Relaxed point defects in Cu2AlBTe4 (I-4)

Each is one defect in a periodic cell, named by the atoms that it adds and removes. Nearby atoms may have rearranged, and its site needn't be the most stable one. Unless it was free, the lattice is the bulk crystal's, which may come from another functional.

One interstitial H atom (Al6B6Cu12HTe24, charge +1), relaxed in r2SCAN:
49
Lattice="2.9242 -8.7726 -5.724 2.9242 8.7726 -5.724 8.7726 -2.9242 5.724" pbc="T T T"
Cu 5.84 -2.871 -8.617
Te 10.088 -1.345 -7.266
Te 7.478 1.409 -7.262
Te 4.242 4.501 -7.265
Te 7.431 -4.382 -7.246
Te 4.261 -1.366 -7.249
Cu 2.929 -8.739 -5.72
Al 5.83 -5.811 -5.714
Cu 2.936 -2.898 -5.713
Cu 8.796 -2.873 -5.701
Al 5.849 0.061 -5.724
Cu 2.947 2.97 -5.72
Te 7.217 -7.424 -4.171
Te 4.466 -4.204 -4.166
Te 10.325 -4.192 -4.153
Te 7.188 -1.604 -4.19
Te 13.088 -1.595 -4.169
Te 4.463 1.66 -4.168
Te 10.352 1.668 -4.216
Te 7.219 4.28 -4.181
Te 4.477 7.505 -4.185
Cu 9.064 -0.253 -3.144
Cu 2.925 -5.824 -2.857
Cu 8.771 -5.819 -2.855
Cu 2.907 0.04 -2.867
B 5.778 3.048 -2.88
B 5.853 -8.743 -2.847
B 5.839 -2.906 -2.833
B 11.746 -2.92 -2.835
H 8.034 0.942 -2.53
Te 4.532 -1.515 -1.551
Te 10.407 4.35 -1.567
Te 10.399 -7.356 -1.537
Te 7.149 -4.274 -1.534
Te 10.463 -1.576 -1.495
Te 1.302 1.584 -1.541
Te 6.966 1.771 -1.375
Al 8.801 -8.763 -0.008
Cu 5.829 -5.813 0.009
Al 2.918 -2.879 0.001
Al 8.766 -2.911 0.011
Cu 5.807 -0.011 0.03
Al 8.867 3.037 0.072
Te 10.156 -4.516 1.542
Te 7.408 -1.27 1.536
Te 10.163 1.326 1.545
Cu 5.847 -2.876 2.846
B 8.797 -5.819 2.88
B 8.772 0.042 2.877

One interstitial H atom (Al6B6Cu12HTe24, charge -1), relaxed in r2SCAN:
49
Lattice="2.9242 -8.7726 -5.724 2.9242 8.7726 -5.724 8.7726 -2.9242 5.724" pbc="T T T"
Cu 5.882 -2.874 -8.668
Te 7.464 -4.429 -7.268
Te 4.285 -1.341 -7.303
Te 10.126 -1.338 -7.309
Te 7.513 1.432 -7.267
Te 4.267 4.545 -7.258
Cu 2.981 -2.909 -5.767
Cu 8.839 -2.889 -5.76
Al 5.867 -5.765 -5.715
Al 5.88 0.054 -5.738
Te 7.246 -1.605 -4.251
Te 7.259 -7.445 -4.212
Te 4.463 -4.205 -4.162
Te 10.36 -4.197 -4.214
Te 13.108 -1.579 -4.211
Te 4.409 1.589 -4.241
Te 10.313 1.649 -4.213
Te 7.251 4.308 -4.245
Te 4.525 7.508 -4.236
Cu 2.857 -0.038 -2.996
B 5.871 -8.726 -2.876
Cu 8.809 -5.828 -2.918
B 5.876 -2.879 -2.89
B 11.742 -2.889 -2.887
Cu 8.786 -0.011 -2.935
Cu 2.919 -5.817 -2.84
B 5.163 2.255 -2.176
Te 10.425 -7.371 -1.573
Te 7.216 -4.246 -1.611
Te 4.578 -1.47 -1.626
Te 10.425 -1.515 -1.583
Te 1.357 1.587 -1.562
Te 10.405 4.323 -1.563
Te 7.204 1.476 -1.5
H 4.463 1.562 -1.501
Al 8.787 -8.729 -0.017
Cu 5.899 -5.727 -0.032
Al 3.072 -2.875 -0.019
Al 8.811 -2.898 -0.034
Cu 0.034 0.031 -0.035
Cu 11.702 0.065 -0.042
Al 8.782 2.95 -0.035
Cu 5.93 -0.096 0.062
Te 10.135 -4.576 1.48
Te 10.167 1.348 1.515
Te 7.476 -1.341 1.58
Cu 5.858 -2.922 2.786
B 8.776 -5.842 2.851
B 8.821 0.022 2.857

One interstitial H atom (Al12B12Cu24HTe48, atomic moments summing to 0.6 μB), relaxed in r2SCAN:
97
Lattice="-8.7726 -8.7726 -5.724 8.7726 -8.7726 -5.724 5.8484 -5.8484 11.448" pbc="T T T"
Cu -0.003 -14.614 -8.581
Te 1.62 -16.173 -7.272
Te -1.632 -13.061 -7.273
Te 4.228 -13.07 -7.268
Al 0.002 -17.54 -5.731
Cu 2.925 -14.618 -5.74
Al -0.01 -11.679 -5.745
Al 5.797 -11.704 -5.67
Cu 8.753 -8.773 -5.702
Te -1.369 -15.92 -4.189
Te 4.519 -15.916 -4.234
Te 1.39 -13.288 -4.216
Te 7.23 -13.315 -4.172
Te -7.23 -10.081 -4.178
Te -1.369 -10.073 -4.18
Te 4.443 -10.051 -4.159
Te -4.475 -7.485 -4.179
Te 1.379 -7.45 -4.185
Te 7.204 -7.442 -4.18
Cu 3.045 -17.629 -2.994
B 0.042 -14.614 -2.911
B 5.863 -14.624 -2.86
Cu -2.897 -11.708 -2.858
Cu 8.772 -11.696 -2.852
B -5.846 -8.787 -2.859
B 0.013 -8.77 -2.863
B 5.835 -8.749 -2.855
Cu -2.941 -5.879 -2.852
Cu 2.918 -5.793 -2.894
Cu 2.921 -11.695 -2.85
Te 1.509 -15.974 -1.733
Te 4.52 -7.367 -1.551
Te 4.564 -19.113 -1.541
Te 7.156 -15.999 -1.529
Te -1.279 -13.278 -1.55
Te 4.561 -13.235 -1.543
Te -4.528 -10.162 -1.539
Te 1.304 -10.15 -1.526
Te 7.149 -10.129 -1.544
Te -1.297 -7.406 -1.539
Te 1.29 -4.321 -1.489
H -0.397 -15.736 -0.192
Cu 0.04 -17.264 -0.08
Al 2.905 -20.439 0.002
Cu 5.846 -17.549 0.007
Al -2.864 -14.657 0.02
Al 2.951 -14.607 -0.002
Al 8.767 -14.613 0.014
Cu 0.001 -11.721 0
Cu 5.857 -11.679 0.001
Al -2.894 -8.801 -0.009
Al 2.928 -8.764 0.005
Cu -0.004 -5.879 0.033
Cu 5.845 -5.844 -0.002
Al 2.924 -2.928 0.015
Te 7.399 -18.855 1.542
Te 1.515 -18.767 1.491
Te 4.309 -16.231 1.547
Te 10.15 -16.237 1.543
Te -4.28 -13.031 1.537
Te 1.536 -13.03 1.548
Te 4.306 -10.384 1.549
Te 10.15 -10.415 1.505
Te 7.399 -12.98 1.55
Te -1.534 -10.414 1.552
Te 1.556 -7.17 1.57
Te 4.306 -4.546 1.551
B 2.913 -17.528 2.854
B 8.772 -17.542 2.859
Cu -0.025 -14.652 2.875
Cu 5.852 -14.601 2.867
Cu 11.692 -14.62 2.868
B -2.914 -11.725 2.863
B 2.925 -11.707 2.855
B 8.775 -11.672 2.871
Cu -0.003 -8.785 2.878
Cu 5.858 -8.761 2.878
B 2.936 -5.858 2.875
Te 1.617 -16.165 4.199
Te 7.469 -16.157 4.174
Te -1.618 -13.09 4.2
Te 10.081 -13.056 4.179
Te 4.249 -13.047 4.193
Te 1.621 -10.335 4.187
Te 7.504 -10.264 4.209
Te 4.245 -7.226 4.206
Te 1.618 -4.486 4.189
Cu 2.941 -14.61 5.722
Cu 8.77 -14.6 5.714
Al 0.002 -11.708 5.729
Al 5.86 -11.647 5.737
Cu 2.921 -8.781 5.733
Cu 2.95 -2.957 5.721
Te 4.43 -10.097 7.304
Te 7.135 -7.543 7.374
B 5.742 -8.827 8.711
Te 4.478 -7.403 9.978
